Relaxed structures from a DFT study of the reaction GeH3* → GeH* + H2(g) (elimination from an adsorbed fragment; the group's H leaves with one of its own H atoms) at two bonded surface atoms (Ge-GeH3 and Ge-H) on otherwise H-covered Si(110)

They can include metastable forms and reference structures, such as a clean host or a free molecule. Learned potentials proposed many of the starting structures, and made any amorphous part.

A slab (Ge3H26Si58), relaxed in r2SCAN+rVV10 with the first 24 atoms held:
87
Lattice="11.5311 0 0 0 10.8716 0 0 0 25" pbc="T T F"
H 0 0.499 6
H 3.844 0.499 6
H 7.687 0.499 6
H 1.922 3.578 6
H 5.766 3.578 6
H 9.609 3.578 6
H 0 5.934 6
H 3.844 5.934 6
H 7.687 5.934 6
H 1.922 9.014 6
H 5.766 9.014 6
H 9.609 9.014 6
Si 0 1.359 7.217
Si 3.844 1.359 7.217
Si 7.687 1.359 7.217
Si 1.922 2.718 7.217
Si 5.766 2.718 7.217
Si 9.609 2.718 7.217
Si 0 6.795 7.217
Si 3.844 6.795 7.217
Si 7.687 6.795 7.217
Si 1.922 8.154 7.217
Si 5.766 8.154 7.217
Si 9.609 8.154 7.217
Si 0 0.001 9.128
Si 3.846 0.003 9.131
Si 7.684 0.002 9.132
Si 1.924 4.076 9.13
Si 5.765 4.073 9.14
Si 9.607 4.076 9.128
Si -0.001 5.429 9.126
Si 3.845 5.433 9.128
Si 7.686 5.432 9.127
Si 1.922 9.516 9.127
Si 5.765 9.514 9.131
Si 9.608 9.518 9.127
Si 0 1.366 11.042
Si 9.606 2.719 11.048
Si 3.842 6.794 11.044
Si 7.69 6.796 11.039
Si 11.528 6.789 11.04
Si 1.916 8.147 11.038
Si 5.766 8.148 11.047
Si 9.612 8.153 11.038
Si 3.847 1.359 11.055
Si 7.683 1.361 11.053
Si 1.924 2.718 11.051
Si 5.765 2.725 11.076
Si 1.91 9.509 12.949
Si 0 0.011 12.959
Si 1.918 4.079 12.97
Si 5.768 4.106 12.995
Si 9.607 4.076 12.968
Si 3.836 5.445 12.97
Si 7.695 5.449 12.964
Si 11.528 5.438 12.965
Si 5.768 9.494 12.974
Si 9.617 9.517 12.951
Si 3.841 10.842 12.951
Si 7.688 10.858 12.961
Ge 3.817 1.337 14.898
Si 7.712 1.337 14.875
Si 11.524 1.368 14.877
Si 1.893 2.725 14.888
Si 9.606 2.705 14.877
Si 3.822 6.816 14.875
Si 7.711 6.816 14.871
Si 11.529 6.809 14.872
Si 5.766 8.13 14.895
Si 1.909 8.162 14.866
Si 9.62 8.166 14.866
Ge 5.793 2.733 14.955
H 7.721 0.469 16.093
H 11.526 0.491 16.088
H 1.895 3.6 16.1
H 9.596 3.576 16.093
H 3.761 5.937 16.081
H 7.776 5.935 16.075
H 11.526 5.94 16.089
H 1.905 9.04 16.076
H 5.768 9.013 16.101
H 9.622 9.041 16.078
H 3.812 0.444 16.151
Ge 5.793 3.72 17.178
H 5.778 5.24 17.236
H 4.558 3.192 17.907
H 7.039 3.217 17.908

A slab (Ge3H24Si58), relaxed in r2SCAN+rVV10 with the first 24 atoms held:
85
Lattice="11.5311 0 0 0 10.8716 0 0 0 25" pbc="T T F"
H 0 0.499 6
H 3.844 0.499 6
H 7.687 0.499 6
H 1.922 3.578 6
H 5.766 3.578 6
H 9.609 3.578 6
H 0 5.934 6
H 3.844 5.934 6
H 7.687 5.934 6
H 1.922 9.014 6
H 5.766 9.014 6
H 9.609 9.014 6
Si 0 1.359 7.217
Si 3.844 1.359 7.217
Si 7.687 1.359 7.217
Si 1.922 2.718 7.217
Si 5.766 2.718 7.217
Si 9.609 2.718 7.217
Si 0 6.795 7.217
Si 3.844 6.795 7.217
Si 7.687 6.795 7.217
Si 1.922 8.154 7.217
Si 5.766 8.154 7.217
Si 9.609 8.154 7.217
Si -0.001 0 9.128
Si 3.845 0.002 9.135
Si 7.685 0.001 9.129
Si 1.924 4.076 9.13
Si 5.765 4.075 9.135
Si 9.609 4.08 9.128
Si 0.004 5.432 9.127
Si 3.844 5.433 9.131
Si 7.685 5.433 9.128
Si 1.922 9.515 9.13
Si 5.764 9.513 9.13
Si 9.608 9.514 9.128
Si 7.688 1.362 11.045
Si 11.529 1.363 11.044
Si 9.608 2.722 11.046
Si 0.003 6.79 11.045
Si 7.685 6.791 11.047
Si 5.761 8.148 11.046
Si 9.612 8.14 11.035
Si 1.925 8.155 11.049
Si 3.848 1.37 11.053
Si 1.921 2.721 11.052
Si 5.768 2.726 11.067
Si 3.84 6.789 11.052
Si 9.621 9.491 12.949
Si 7.708 10.848 12.94
Si 3.864 0 12.961
Si 1.911 4.08 12.973
Si 5.747 4.093 12.988
Si 9.6 4.073 12.972
Si 3.828 5.448 12.988
Si 7.68 5.438 12.973
Si 11.521 5.437 12.968
Si 1.927 9.525 12.966
Si 5.779 9.508 12.963
Si 11.529 10.867 12.953
Si 7.715 1.304 14.854
Si 11.511 1.349 14.864
Si 1.857 2.727 14.889
Si 9.598 2.686 14.868
Si 0 6.807 14.876
Si 3.834 6.834 14.887
Si 7.684 6.807 14.882
Si 9.609 8.145 14.875
Si 1.91 8.165 14.878
Si 5.767 8.156 14.882
Ge 3.798 1.352 14.953
Ge 5.882 2.791 14.999
H 3.676 0.332 16.104
H 7.73 0.439 16.072
H 11.519 0.477 16.079
H 9.581 3.545 16.092
H 1.787 3.61 16.088
H 0.008 5.936 16.091
H 7.685 5.932 16.095
H 3.826 5.976 16.108
H 1.892 9.037 16.091
H 5.775 9.041 16.087
H 9.61 9.032 16.078
H 4.048 4.004 16.951
Ge 5.061 2.831 17.256
